Relaxed point defects in K2Sn2O3 (P42/nnm)

Each is one defect in a periodic cell, named by the atoms that it adds and removes. Nearby atoms may have rearranged, and its site needn't be the most stable one. Unless it was free, the lattice is the bulk crystal's, which may come from another functional.

One O vacancy (K16O23Sn16, charge +2), loosely relaxed in r2SCAN+rVV10:
55
Lattice="-8.2792 -8.2792 0 8.2792 -8.2792 0 0 -8.2792 8.4472" pbc="T T T"
O 2.234 -8.285 0.004
O -0.012 -6.13 0.002
O 0.075 -2.112 0.038
Sn 2.043 -14.576 0.12
Sn -2.061 -10.322 0.088
Sn 6.259 -10.317 0.073
Sn 2.013 -6.242 0.125
K -0.018 -8.287 1.961
K -0.126 -16.574 2.095
O 2.086 -14.646 2.102
K -0.033 -12.393 2.131
O 6.216 -10.359 2.099
O -2.058 -10.347 2.121
K 4.14 -8.268 2.111
O 2.05 -6.238 2.143
K -4.018 -8.271 2.22
K -0.031 -4.179 2.154
K -4.113 -12.438 2.305
K 4.169 -12.411 2.293
Sn 6.168 -10.38 4.141
O -4.135 -14.58 4.225
O 4.121 -14.574 4.242
Sn -6.174 -14.457 4.175
Sn 2.093 -14.467 4.19
O -6.324 -12.418 4.221
O -1.944 -12.417 4.225
O 1.954 -12.418 4.221
O 6.304 -12.418 4.222
Sn -2.096 -10.379 4.157
O -4.137 -10.255 4.219
O 4.122 -10.263 4.196
Sn -2.094 -14.455 4.291
Sn 6.167 -14.456 4.302
Sn -6.175 -10.38 4.268
Sn 2.095 -10.369 4.253
K -4.112 -12.399 6.141
K -4.014 -16.563 6.222
K 4.168 -12.426 6.151
K -0.035 -20.659 6.287
O 2.046 -18.598 6.3
K 4.137 -16.569 6.335
O -2.06 -14.488 6.327
O 6.21 -14.479 6.345
K -0.029 -12.443 6.319
O 2.093 -10.188 6.34
K -0.127 -8.259 6.349
K -0.019 -16.55 6.484
Sn 2.006 -18.603 8.316
Sn 2.043 -10.232 8.323
O 0.072 -22.719 8.401
O -0.017 -18.716 8.443
O -2.258 -16.56 8.445
O 6.153 -16.559 8.446
Sn -2.056 -14.519 8.361
Sn 6.255 -14.522 8.371

One Sn vacancy (K16O24Sn15, charge -2), loosely relaxed in r2SCAN+rVV10:
55
Lattice="-8.2792 -8.2792 0 8.2792 -8.2792 0 0 -8.2792 8.4472" pbc="T T T"
O -0.259 -14.188 0.028
Sn 6.237 -10.328 0.05
O -5.889 -8.557 0.044
O 2.167 -8.291 0
Sn 2.054 -6.227 0.041
O -0.01 -6.095 0.009
Sn -2.04 -10.317 0.06
K 0.271 -16.298 1.635
K -0.014 -8.276 1.939
K 0.176 -12.574 2.018
K -4.288 -8.1 2.024
O -2.084 -10.351 2.084
O 6.147 -10.409 2.082
K 4.168 -8.294 2.097
O 2.074 -6.186 2.093
K -0.015 -4.116 2.106
O 2.027 -14.539 2.343
K 4.017 -12.544 2.288
K -4.135 -12.411 2.266
Sn -2.1 -10.366 4.112
Sn 6.178 -10.372 4.11
Sn 2.096 -6.194 4.122
O -4.144 -14.583 4.238
O -6.32 -12.432 4.245
O -1.979 -12.416 4.221
O 6.342 -12.412 4.225
O -4.148 -10.281 4.223
O 4.141 -10.226 4.222
Sn 2.089 -18.66 4.316
O 4.166 -14.587 4.274
Sn -2.093 -14.466 4.273
Sn 2.085 -14.471 4.283
Sn 6.186 -14.469 4.28
O 1.96 -12.391 4.273
Sn 2.089 -10.368 4.276
K -4.125 -12.42 6.143
K 4.134 -12.424 6.144
K 4.165 -16.552 6.324
O -2.081 -14.473 6.316
O 6.193 -14.517 6.289
K 0.007 -12.39 6.313
O 2.035 -10.364 6.285
K -0.006 -20.777 6.416
O 2.118 -18.683 6.358
K -4.212 -16.565 6.414
K 0 -16.561 6.494
K 0.22 -8.065 6.813
Sn 2.064 -10.48 8.345
O 0.004 -18.685 8.426
Sn 2.041 -18.604 8.389
O 6.038 -16.583 8.425
O -2.135 -16.549 8.42
Sn -2.042 -14.509 8.352
Sn 6.091 -14.493 8.351
O -0.02 -10.491 8.434

One Sn vacancy (K16O24Sn15, charge -1, atomic moments summing to 0.8 μB), loosely relaxed in r2SCAN+rVV10:
55
Lattice="-8.2792 -8.2792 0 8.2792 -8.2792 0 0 -8.2792 8.4472" pbc="T T T"
Sn 6.22 -10.337 0.042
Sn 2.048 -6.217 0
O -0.341 -14.149 0.13
Sn -2.03 -10.304 0.056
O -5.84 -8.664 0.132
O 6.048 -8.305 0.117
O -0.024 -2.219 0.167
K 0.294 -16.284 1.678
K 0.002 -8.271 1.916
O 5.876 -10.61 2.03
O 2.136 -6.168 2.03
K 0.152 -12.518 2.065
O -2.015 -10.344 2.077
K 4.138 -8.301 2.107
K -4.24 -8.118 2.066
K -0.032 -4.141 2.112
K 3.99 -12.6 2.243
K -4.124 -12.376 2.232
O 2.026 -14.49 2.392
Sn 6.172 -10.387 4.044
Sn -2.089 -10.353 4.102
O -4.144 -10.26 4.14
Sn 2.099 -6.169 4.065
O -4.148 -14.568 4.223
O -6.328 -12.409 4.162
O -1.973 -12.411 4.191
Sn 2.129 -10.379 4.236
Sn 2.099 -18.646 4.316
O 4.19 -14.604 4.338
Sn -2.098 -14.462 4.251
Sn 2.136 -14.453 4.333
Sn 6.213 -14.467 4.26
O 6.368 -12.408 4.349
O 2.021 -12.401 4.451
O 4.172 -10.204 4.469
K -4.106 -12.421 6.104
K 4.222 -12.426 6.146
O 1.72 -10.119 6.188
K 4.214 -16.613 6.307
O 6.327 -14.683 6.255
O -2.077 -14.486 6.293
K -0.071 -12.371 6.282
K 0.024 -20.787 6.437
O 2.194 -18.77 6.351
K -4.225 -16.52 6.436
K -0.025 -16.564 6.454
K 0.214 -7.993 6.836
Sn 1.99 -10.522 8.188
Sn -2.033 -14.501 8.328
Sn 6.042 -14.528 8.295
O 0.01 -18.663 8.35
Sn 2.048 -18.585 8.366
O -2.123 -16.537 8.416
O 2.189 -16.539 8.371
O 0.004 -14.352 8.428

One interstitial O atom (K16O25Sn16, charge -2), loosely relaxed in r2SCAN+rVV10:
57
Lattice="-8.2792 -8.2792 0 8.2792 -8.2792 0 0 -8.2792 8.4472" pbc="T T T"
O 0.005 -14.423 0.02
O 0.008 -10.49 0.018
Sn -2.041 -10.334 0.049
O -6.088 -8.317 0.049
Sn 2.023 -6.256 0.043
O 0.002 -2.194 0.033
Sn -2.069 -14.505 0.072
Sn 2.045 -14.547 0.087
Sn 6.234 -10.35 0.072
O 6.095 -8.305 0.077
K 0.019 -16.613 1.939
K -0.121 -8.194 1.932
O 2.073 -14.494 2.125
K 0.02 -12.438 2.111
O 6.178 -10.447 2.107
O -2.097 -10.327 2.094
K 4.125 -8.328 2.103
K -4.049 -8.22 2.108
O -2.071 -6.252 2.106
O 2.075 -6.263 2.086
K -0.098 -4.273 2.104
K 4.262 -12.582 2.275
K -4.152 -12.435 2.268
Sn -2.067 -14.543 4.144
O -1.945 -12.465 4.134
Sn -2.091 -10.421 4.13
Sn 2.098 -6.225 4.123
O -4.141 -14.623 4.195
Sn 2.122 -14.513 4.17
O -6.327 -12.457 4.17
Sn 6.186 -10.436 4.153
O -4.134 -10.309 4.241
O 4.142 -14.645 4.301
O 1.956 -12.467 4.287
O 6.338 -12.459 4.331
Sn -6.173 -10.422 4.331
Sn 2.1 -10.422 4.257
O 4.142 -10.275 4.262
Sn -2.044 -6.278 4.26
O -1.889 -14.651 6.119
K -4.056 -12.537 6.145
K 4.179 -12.483 6.164
K -0.045 -20.8 6.344
K -4.096 -16.522 6.316
K 4.213 -16.546 6.35
K -0.073 -12.498 6.314
O 1.957 -10.247 6.275
O 2.092 -18.766 6.364
K -0.028 -16.567 6.498
O 6.032 -14.396 6.544
K -0.085 -8.227 6.511
O -2.196 -16.591 8.322
Sn 2.034 -10.349 8.308
Sn 2.047 -18.625 8.392
O 2.199 -16.581 8.381
Sn -2.091 -14.493 8.398
O 0.001 -14.405 8.361

One interstitial K atom (K17O24Sn16, charge +1), loosely relaxed in r2SCAN+rVV10:
57
Lattice="-8.2792 -8.2792 0 8.2792 -8.2792 0 0 -8.2792 8.4472" pbc="T T T"
O 2.219 -8.235 0.032
O 0.093 -6.03 0.04
Sn -2.018 -14.469 0.143
Sn 2.034 -10.268 0.127
Sn 6.126 -10.287 0.054
Sn -2.06 -10.139 0.094
Sn -6.209 -6.35 0.076
Sn 2.127 -6.176 0.052
O 0.046 -14.381 0.271
O -0.028 -10.336 0.261
K -0.047 -16.623 1.927
K 0.067 -8.123 1.947
O 2.522 -14.769 2.077
K 0.033 -12.369 2.12
O 6.292 -10.32 2.1
O -2.43 -9.904 2.113
K -5.063 -9.131 2.134
K 4.173 -8.227 2.098
K -3.135 -7.254 2.075
O 2.18 -6.084 2.099
K -0.004 -4.123 2.116
K -4.207 -12.407 2.281
K 4.269 -12.329 2.28
O 2.068 -12.428 3.999
O -1.98 -12.34 3.981
Sn -2.076 -18.519 4.148
Sn 2.274 -14.466 4.103
Sn -2.093 -14.415 4.06
Sn 2.121 -10.358 4.093
Sn -2.252 -10.312 4.128
Sn 2.12 -6.279 4.145
O 4.15 -10.167 4.175
O 6.367 -12.268 4.288
O -4.296 -10.374 4.342
O -4.114 -14.539 4.364
O 4.309 -14.519 4.383
O -6.456 -12.569 4.459
Sn 1.938 -18.832 4.559
Sn 6.353 -14.27 4.598
O -1.592 -14.48 6.016
K 0.039 -12.354 6.026
O 1.923 -10.312 6.111
K -4.174 -12.45 6.212
K 4.162 -12.295 6.178
K -4.169 -16.574 6.285
K 4.127 -16.54 6.389
K 0.127 -16.549 6.482
K -0.071 -8.26 6.475
K 0.004 -20.648 6.633
O 2.04 -18.769 6.559
O 6.241 -14.169 6.592
Sn -1.869 -14.334 7.995
Sn 1.861 -10.448 8.111
O -2.113 -16.38 8.246
O -0.155 -10.533 8.215
O -6.244 -16.681 8.343
O 6.107 -16.506 8.424

One interstitial Sn atom (K16O24Sn17, charge +4), loosely relaxed in r2SCAN+rVV10:
57
Lattice="-8.2792 -8.2792 0 8.2792 -8.2792 0 0 -8.2792 8.4472" pbc="T T T"
Sn -1.905 -14.588 0.145
O -6.269 -8.398 0.096
Sn 2.073 -6.124 0.086
Sn -2.192 -9.936 0.213
O 0.135 -14.334 0.417
O -2.542 -7.788 0.661
O 3.068 -14.453 1.855
K -0.027 -16.722 1.998
K 3.931 -11.769 1.995
O 6.249 -10.379 2.033
K -0.069 -12.213 2.134
K 4.134 -8.208 2.062
K 0.005 -8.142 2.056
Sn -3.125 -6.273 2.104
O 1.971 -6.152 2.121
K -0.03 -4.163 2.1
O -2.186 -10.35 2.189
K -4.624 -8.962 2.202
K -4.201 -12.473 2.25
Sn 2.325 -14.481 3.88
O 6.018 -12.532 4.038
O 4.439 -15.024 4.05
O 2.236 -12.482 4.085
Sn 6.177 -10.466 4.073
O 4.163 -10.082 4.143
O -4.2 -14.485 4.235
Sn -2.177 -14.475 4.162
Sn -2.23 -10.453 4.233
Sn 2.033 -6.257 4.163
O -1.848 -12.471 4.307
O -4.264 -10.546 4.293
Sn 2.154 -10.384 4.279
Sn 1.953 -18.841 4.395
O -6.65 -12.57 4.47
Sn 6.483 -14.413 4.653
O -1.975 -14.914 6.149
K 0.192 -12.469 6.122
K -4.308 -12.444 6.205
K 4.192 -12.316 6.247
K -4.182 -16.583 6.255
K 4.148 -16.645 6.346
K 0.165 -16.504 6.274
O 2.149 -10.41 6.294
O 1.972 -18.626 6.405
K 0.052 -8.461 6.462
O 6.238 -14.136 6.605
K -0.047 -20.521 6.652
Sn -1.93 -14.26 8.021
O 6.23 -16.598 8.315
O 2.268 -16.412 8.335
O 0.014 -14.382 8.339
O -0.034 -10.676 8.256
Sn 1.985 -10.454 8.316
Sn 1.867 -18.39 8.403
O -0.185 -18.277 8.439
Sn -6.188 -14.662 8.366
Sn -2.012 -10.366 8.444

One interstitial Sn atom (K16O24Sn17, charge +2), loosely relaxed in r2SCAN+rVV10:
57
Lattice="-8.2792 -8.2792 0 8.2792 -8.2792 0 0 -8.2792 8.4472" pbc="T T T"
O -6.352 -8.291 0.04
O 6.357 -8.272 0.029
O -0.007 -14.628 0.051
O 0.035 -10.486 0.113
Sn -2.042 -10.321 0.066
O 2.233 -8.3 0.083
O -2.24 -8.245 0.09
Sn 2.053 -6.22 0.071
O 0.021 -1.921 0.054
O -0.022 -6.06 0.153
Sn 0.001 -16.556 1.207
O 2.34 -14.252 1.801
O 6.003 -10.566 1.826
K -0.002 -8.286 1.996
K 4.175 -8.258 2.045
K -0.034 -12.449 2.057
K 4.129 -12.384 2.07
O -2.216 -10.468 2.07
K -4.162 -8.292 2.068
O 2.282 -6.077 2.068
K 0.025 -4.107 2.086
K -4.107 -12.42 2.204
Sn 2.175 -14.367 3.841
Sn 6.085 -10.445 3.874
O 1.946 -12.371 4.084
O 6.303 -12.443 4.131
Sn -6.068 -10.468 4.147
Sn -2.069 -10.359 4.117
O 4.086 -10.249 4.09
Sn -2.087 -6.198 4.124
Sn 2.072 -6.204 4.109
O 4.161 -14.569 4.156
Sn -2.211 -14.389 4.181
Sn 2.059 -10.344 4.166
K 0.012 -16.575 4.395
O -6.306 -12.468 4.387
O -1.971 -12.379 4.35
O -4.074 -10.258 4.437
O -4.21 -14.582 4.47
K 4.131 -12.418 6.017
O 1.701 -18.271 6.095
K -0.086 -20.597 6.185
K -4.037 -16.651 6.219
K 4.052 -16.467 6.202
O -1.734 -14.763 6.154
O 6.318 -14.583 6.179
K 0.077 -12.515 6.189
K -4.125 -12.419 6.152
O 2.03 -10.324 6.227
K 0.011 -8.289 6.188
K -0.012 -16.531 7.117
Sn 2.052 -18.603 8.134
Sn -2.048 -14.487 8.205
Sn 6.208 -14.477 8.182
Sn 2.092 -10.369 8.234
Sn -6.198 -14.482 8.278
Sn -2.061 -10.37 8.291

One interstitial Sn atom (K16O24Sn17, charge +3, atomic moments summing to 0.8 μB), loosely relaxed in r2SCAN+rVV10:
57
Lattice="-8.2792 -8.2792 0 8.2792 -8.2792 0 0 -8.2792 8.4472" pbc="T T T"
Sn 6.226 -10.322 0.033
O -0.168 -10.001 0.004
O -6.285 -8.391 0.089
Sn 2.054 -6.144 0.064
Sn -1.93 -14.538 0.167
Sn -2.181 -9.958 0.183
O 0.13 -14.311 0.395
O -2.553 -7.823 0.612
O 3.041 -14.478 1.86
K -0.026 -16.699 1.996
K 3.974 -11.77 2.05
K -0.016 -8.128 2.04
K -0.065 -12.222 2.146
O 6.27 -10.321 2.085
K 4.135 -8.2 2.065
Sn -3.12 -6.279 2.069
O 1.97 -6.141 2.103
K -0.075 -4.176 2.097
K -4.203 -12.48 2.248
O -2.192 -10.372 2.166
K -4.616 -8.972 2.187
Sn 2.349 -14.491 3.896
O 4.447 -15.012 4.067
Sn -2.157 -14.496 4.121
O 2.24 -12.489 4.09
O 6.045 -12.468 4.115
Sn 6.179 -10.405 4.13
O -4.186 -14.479 4.225
Sn -2.221 -10.455 4.221
O 4.144 -10.063 4.155
Sn 2.046 -6.268 4.151
O -1.858 -12.48 4.334
O -4.262 -10.56 4.276
Sn 2.135 -10.387 4.273
Sn 1.962 -18.847 4.4
O -6.634 -12.577 4.466
Sn 6.477 -14.37 4.672
O -1.928 -15.057 6.073
K 0.176 -12.465 6.134
K -4.288 -12.446 6.203
K -4.203 -16.577 6.257
K 0.215 -16.54 6.277
K 4.18 -12.29 6.255
O 2.112 -10.403 6.294
O 2.008 -18.657 6.418
K 4.173 -16.642 6.353
K 0.029 -8.437 6.462
O 6.196 -14.098 6.626
K -0.042 -20.526 6.651
Sn -1.944 -14.308 7.919
O 6.257 -16.549 8.333
O 2.298 -16.435 8.347
O 0.003 -14.439 8.311
O -0.07 -10.657 8.263
Sn 1.949 -10.448 8.319
Sn 1.887 -18.416 8.423
Sn -6.189 -14.649 8.364

One interstitial Sn atom (K16O24Sn17, charge +1, atomic moments summing to 0.5 μB), loosely relaxed in r2SCAN+rVV10:
57
Lattice="-8.2792 -8.2792 0 8.2792 -8.2792 0 0 -8.2792 8.4472" pbc="T T T"
O -0.002 -14.65 0.017
O -6.319 -8.314 0.041
O 6.329 -8.248 0.023
O 0.022 -1.903 0.026
O 0.019 -10.473 0.099
Sn -2.09 -10.357 0.062
O -2.235 -8.258 0.09
O 2.221 -8.287 0.076
Sn 2.087 -6.187 0.065
O -0.021 -6.072 0.135
Sn 0.002 -16.555 1.165
O 2.318 -14.276 1.835
O 6.002 -10.558 1.839
K -0.034 -12.454 2.02
K -4.164 -8.308 2.049
K 0 -8.283 1.955
K 4.174 -8.245 2.016
K 0.027 -4.093 2.048
K 4.117 -12.385 2.077
O -2.2 -10.449 2.084
O 2.236 -6.094 2.082
K -4.104 -12.439 2.185
Sn 2.17 -14.361 3.874
Sn 6.079 -10.454 3.882
O 6.306 -12.45 4.123
O 1.949 -12.362 4.081
Sn -2.049 -10.36 4.119
O 4.085 -10.248 4.095
Sn -2.088 -6.206 4.127
Sn 2.065 -6.21 4.114
O 4.159 -14.566 4.167
Sn -2.204 -14.397 4.189
Sn -6.047 -10.476 4.156
Sn 2.056 -10.332 4.162
O -1.957 -12.385 4.33
K 0.058 -16.566 4.374
O -4.207 -14.587 4.436
O -6.298 -12.473 4.397
O -4.055 -10.267 4.45
K 4.137 -12.414 6.048
O 1.719 -18.282 6.094
K -0.087 -20.615 6.214
K -4.054 -16.654 6.248
K 4.066 -16.453 6.242
O -1.772 -14.739 6.171
O 6.32 -14.569 6.168
K 0.079 -12.5 6.222
K -4.115 -12.435 6.154
O 2.02 -10.307 6.208
K 0.008 -8.28 6.222
K -0.02 -16.529 7.11
Sn 2.045 -18.59 8.148
Sn -2.058 -14.497 8.236
Sn 6.153 -14.419 8.182
Sn 2.15 -10.424 8.228
Sn -6.181 -14.509 8.299
Sn -2.07 -10.341 8.299

O in place of one K atom (K15O25Sn16, charge +1), loosely relaxed in r2SCAN+rVV10:
56
Lattice="-8.2792 -8.2792 0 8.2792 -8.2792 0 0 -8.2792 8.4472" pbc="T T T"
O -2.186 -8.253 0.015
Sn 2.012 -6.255 0.047
O -0.021 -6.104 0
Sn 1.989 -14.376 0.076
Sn -2.048 -10.29 0.061
Sn 6.09 -10.266 0.068
Sn -6.59 -9.967 0.18
K 0.027 -8.314 1.903
O 2.071 -14.201 2.079
K -0.03 -12.398 2.098
O -6.097 -10.461 2.064
O 5.9 -10.358 2.068
O -2.048 -10.334 2.103
K -4.117 -8.189 2.112
K 4.122 -8.246 2.1
O 2.06 -6.213 2.089
K -0.092 -4.172 2.1
K -4.062 -12.489 2.158
K 4.022 -12.306 2.335
Sn 2.037 -14.394 4.102
Sn -6.005 -10.571 4.092
Sn -2.041 -10.377 4.132
Sn 6.128 -10.323 4.084
Sn 2.097 -6.239 4.118
O -4.161 -14.512 4.2
O 4.083 -14.549 4.193
O -1.982 -12.404 4.205
O 6.266 -12.374 4.177
Sn -2.11 -14.456 4.3
Sn 6.122 -14.415 4.261
O -6.446 -12.467 4.314
O 1.914 -12.335 4.339
O -4.102 -10.165 4.316
O 4.08 -10.169 4.379
Sn 2.11 -10.376 4.818
O 1.602 -18.149 5.797
K -4.066 -12.491 6.193
K 4.229 -12.501 6.237
K -0.149 -20.666 6.253
K 4.098 -16.427 6.254
O 6.157 -14.44 6.314
K -4.093 -16.496 6.411
K -0.194 -16.383 6.395
O -2.142 -14.424 6.368
K -0.049 -12.462 6.406
K -0.167 -8.127 6.437
O 2.412 -10.708 6.942
Sn 1.96 -18.536 7.904
O -0.005 -22.595 8.274
O 6.003 -16.542 8.304
O 0.004 -18.727 8.398
O 2.148 -16.591 8.439
O -5.972 -16.415 8.418
Sn -2.066 -14.485 8.418
Sn 6.255 -14.524 8.382
O -0.147 -10.566 8.418

O in place of one K atom (K15O25Sn16, charge +3), loosely relaxed in r2SCAN+rVV10:
56
Lattice="-8.2792 -8.2792 0 8.2792 -8.2792 0 0 -8.2792 8.4472" pbc="T T T"
Sn -1.952 -10.268 0.014
O -5.875 -8.513 0.212
Sn 6.854 -9.392 0.684
O -0.489 -15.846 0.834
Sn 1.308 -16.064 1.661
K 0.06 -8.236 1.859
K -3.719 -8.006 2.002
O 2.105 -6.129 1.96
K -0.113 -4.14 1.962
K -4.126 -12.396 2.101
K 0.061 -12.367 2.129
O 6.055 -10.435 2.087
O -1.896 -10.206 2.055
K 3.892 -8.33 2.115
O 2.073 -14.421 2.298
K 4.141 -12.408 2.256
O 0.95 -17.647 2.821
O -4.259 -9.988 3.778
O -6.459 -12.279 3.987
Sn -2.165 -10.317 4.04
Sn 2.018 -6.091 3.976
O -2.133 -12.349 4.081
Sn -6.151 -10.356 4.111
O -4.257 -14.496 4.229
Sn -2.204 -14.418 4.177
Sn 6.196 -10.294 4.175
O 4.163 -10.2 4.225
O 1.956 -12.342 4.273
O 6.379 -12.341 4.264
Sn 2.134 -10.31 4.277
O 4.213 -14.437 4.369
Sn 6.26 -14.377 4.36
Sn 2.178 -14.339 4.408
O 1.812 -18.273 5.997
K 4.062 -16.566 6.111
K -4.117 -12.471 6.112
K 0.023 -20.609 6.219
O -2.136 -14.364 6.223
K -0.145 -12.312 6.19
K 4.237 -12.26 6.165
K -0.081 -16.406 6.29
O 2.132 -10.154 6.304
K 0.156 -8.217 6.298
K -4.157 -16.457 6.377
O 6.545 -14.474 6.449
Sn 2.048 -18.547 8.081
O -0.083 -10.4 8.149
Sn -1.94 -14.457 8.241
O 0.086 -14.199 8.212
O 5.453 -16.601 8.258
O -1.975 -16.505 8.312
Sn 2.038 -10.537 8.264
O 0.07 -18.907 8.368
O 2.023 -16.563 8.396
Sn 6.029 -14.599 8.386
Sn 2.091 -14.516 8.365

O in place of one K atom (K15O25Sn16, charge -1), loosely relaxed in r2SCAN+rVV10:
56
Lattice="-8.2792 -8.2792 0 8.2792 -8.2792 0 0 -8.2792 8.4472" pbc="T T T"
O 2.246 -8.249 0.014
O 0.019 -6.106 0.015
O 0.067 -2.178 0.023
Sn 2.139 -14.508 0.104
Sn 2.062 -6.213 0.12
Sn -1.972 -2.13 0.053
Sn -1.991 -10.347 0.186
O -2.54 -14.306 1.567
K 0.042 -16.543 2.014
K 0.021 -8.253 1.976
O 2.055 -14.633 2.124
O 6.273 -10.211 2.088
K -4.103 -8.28 2.128
K 4.193 -8.188 2.1
K 0.031 -4.155 2.141
O -2.008 -10.108 2.199
O 2.012 -6.202 2.155
K -4.093 -12.378 2.306
K 4.141 -12.434 2.27
Sn 2.101 -14.451 4.144
O 6.309 -12.416 4.142
Sn 6.176 -10.356 4.123
O 4.172 -14.622 4.163
Sn -6.137 -14.45 4.187
Sn -2.044 -14.427 4.246
Sn -2.06 -10.375 4.202
Sn 2.095 -10.403 4.23
O -4.122 -10.199 4.221
O 4.144 -10.212 4.153
Sn 2.134 -18.646 4.342
O -4.109 -14.576 4.264
O -6.328 -12.406 4.259
O -2.034 -12.392 4.335
O 2.115 -12.432 4.282
Sn 6.163 -14.424 4.498
K -4.1 -12.434 6.182
K 4.063 -12.262 6.215
K 4.074 -16.557 6.321
K -4.068 -16.542 6.286
K 0.017 -12.468 6.287
O 2.075 -10.318 6.292
K 0.02 -20.588 6.353
O 2.171 -18.645 6.38
O -2.065 -14.466 6.374
K 0.161 -8.387 6.376
K -0.025 -16.517 6.485
O 5.863 -14.084 6.55
O 0.135 -22.773 8.068
O 6.167 -16.679 8.079
O 0.014 -18.568 8.314
Sn 6.472 -14.724 8.307
Sn 2.103 -10.306 8.341
Sn 2.039 -18.582 8.425
O -2.205 -16.592 8.376
O -6.01 -16.548 8.398
Sn -2.036 -14.544 8.384

O in place of one K atom (K15O25Sn16, charge -3), loosely relaxed in r2SCAN+rVV10:
56
Lattice="-8.2792 -8.2792 0 8.2792 -8.2792 0 0 -8.2792 8.4472" pbc="T T T"
Sn -2.024 -14.413 0.006
O 0.033 -6.052 0.037
Sn 2.04 -14.428 0.115
Sn -2.013 -10.288 0.056
Sn 6.285 -10.261 0.05
O -2.17 -8.228 0.054
Sn -2.05 -6.156 0.067
Sn 2.073 -6.186 0.076
O 0.06 -2.108 0.066
K 0.034 -8.278 1.919
K -0.078 -16.377 1.958
O -2.154 -14.579 2.106
O 2.162 -14.569 2.137
O -2.157 -10.302 2.074
O 6.209 -10.271 2.095
K -4.122 -8.268 2.109
K 4.226 -8.196 2.102
O 2.126 -6.166 2.113
K 0.07 -4.075 2.113
K -3.949 -12.506 2.257
K 4.144 -12.388 2.294
O 6.367 -12.394 4.135
Sn -2.019 -10.385 4.099
Sn 6.23 -10.349 4.133
Sn -2.033 -6.201 4.149
O 4.18 -14.594 4.22
Sn -1.99 -14.459 4.209
Sn -6.112 -14.439 4.157
Sn 2.126 -14.439 4.156
O -6.269 -12.389 4.229
O -4.101 -14.591 4.315
O -1.997 -12.388 4.347
O 2.14 -12.412 4.347
Sn 2.142 -10.381 4.278
Sn -6.104 -10.346 4.307
O -4.07 -10.17 4.28
O 4.195 -10.209 4.265
O 6.427 -14.571 6.118
K 4.292 -12.478 6.153
K -4.059 -12.412 6.175
K -0.023 -20.724 6.348
O 2.13 -18.607 6.338
K -4.035 -16.453 6.336
K 4.243 -16.465 6.329
K -0.027 -12.44 6.311
O 2.024 -10.267 6.306
K -0.059 -16.421 6.508
O -2.193 -14.319 6.542
K 0.007 -8.203 6.485
O 0.041 -22.733 8.339
Sn -6.185 -18.516 8.34
O 0.013 -18.543 8.318
O 6.102 -16.527 8.316
Sn 2.042 -18.557 8.372
O -5.992 -16.479 8.38
O 2.227 -16.505 8.438

O in place of one K atom (K15O25Sn16, charge -2, atomic moments summing to 0.7 μB), loosely relaxed in r2SCAN+rVV10:
56
Lattice="-8.2792 -8.2792 0 8.2792 -8.2792 0 0 -8.2792 8.4472" pbc="T T T"
Sn 6.298 -10.293 0.043
O 2.241 -8.23 0
O 0.039 -6.071 0.013
Sn 2.056 -14.434 0.101
Sn -1.996 -10.31 0.089
Sn 2.083 -6.194 0.076
O 0.068 -2.123 0.075
K 0.029 -8.267 1.932
K -0.036 -16.415 1.962
O 2.188 -14.55 2.121
O -2.121 -14.546 2.107
O 6.188 -10.314 2.082
O -2.118 -10.25 2.108
K -4.105 -8.247 2.106
K 4.226 -8.199 2.104
O 2.11 -6.164 2.112
K 0.054 -4.096 2.109
K -3.979 -12.453 2.253
K 4.149 -12.402 2.281
Sn 2.105 -14.426 4.138
Sn 6.227 -10.353 4.12
Sn -2.027 -10.347 4.132
Sn -6.136 -14.422 4.153
Sn -2.047 -14.395 4.232
O -6.28 -12.376 4.215
O 6.353 -12.4 4.168
Sn 2.169 -18.614 4.314
O -4.118 -14.57 4.324
O 4.157 -14.602 4.259
Sn 6.206 -14.463 4.254
O 2.138 -12.407 4.348
Sn 2.143 -10.378 4.266
O -4.079 -10.168 4.261
O 4.196 -10.204 4.27
O -2.015 -12.358 4.379
K -4.086 -12.397 6.188
K 4.238 -12.428 6.178
O 2.145 -18.612 6.348
K -4.067 -16.492 6.322
K 4.199 -16.5 6.345
O 6.321 -14.457 6.26
K 0.02 -12.408 6.305
O 2.017 -10.253 6.298
K 0.006 -20.685 6.353
O -2.085 -14.439 6.397
K -0.012 -16.477 6.476
K 0.027 -8.216 6.47
O 0.05 -22.738 8.311
Sn -6.18 -18.521 8.335
O 0.02 -18.543 8.321
O 6.124 -16.552 8.313
Sn -1.986 -22.76 8.426
Sn 2.046 -18.562 8.387
O -6.001 -16.485 8.391
O -2.174 -16.532 8.441
Sn -2.022 -14.48 8.405

O in place of one Sn atom (K16O25Sn15, charge -2), loosely relaxed in r2SCAN+rVV10:
56
Lattice="-8.2792 -8.2792 0 8.2792 -8.2792 0 0 -8.2792 8.4472" pbc="T T T"
Sn 6.292 -10.288 0.038
O -2.162 -8.294 0.047
O -0.034 -6.158 0.017
Sn -1.996 -10.353 0.08
O -5.82 -8.609 0.122
O -0.825 -13.543 0.235
O 6.253 -8.236 0.177
O 0.015 -2.234 0.24
K 0.352 -16.123 1.579
K 0.032 -8.3 1.905
O 5.853 -10.591 2.006
O 2.125 -6.237 2.032
K 0.375 -12.495 2.134
O -1.863 -10.45 2.101
K 4.148 -8.32 2.102
K -4.241 -8.143 2.075
K -0.028 -4.205 2.107
K -4.071 -12.441 2.23
K 3.987 -12.606 2.276
O 2.165 -14.556 2.472
Sn 6.171 -10.403 4.02
O -6.316 -12.447 4.139
Sn -2.059 -10.383 4.115
O -4.123 -10.302 4.069
Sn 2.127 -6.208 4.06
O -4.112 -14.571 4.172
Sn -2.061 -14.476 4.263
Sn 6.156 -14.506 4.256
O -1.943 -12.424 4.314
O 6.291 -12.44 4.306
Sn -6.165 -10.404 4.278
Sn 2.122 -10.376 4.305
Sn 2.098 -14.495 4.414
O 2.03 -12.404 4.41
O 4.176 -10.178 4.425
O 4.164 -14.62 4.597
K -4.12 -12.477 6.133
O 6.507 -14.785 6.223
K 4.134 -12.339 6.167
K -0.014 -20.71 6.338
O 2.258 -18.769 6.322
K 4.175 -16.735 6.268
O -2.096 -14.585 6.303
O 1.838 -10.248 6.288
K -0.008 -12.399 6.364
K -4.208 -16.55 6.463
K -0.03 -16.576 6.453
K 0.34 -8.042 6.803
Sn 5.813 -14.591 8.126
O 0.507 -22.341 8.26
O 0.027 -18.584 8.274
Sn 2.056 -18.626 8.346
Sn -2.063 -14.545 8.349
Sn 2.077 -10.512 8.348
O 2.267 -16.586 8.362
Sn 2.041 -14.528 8.421
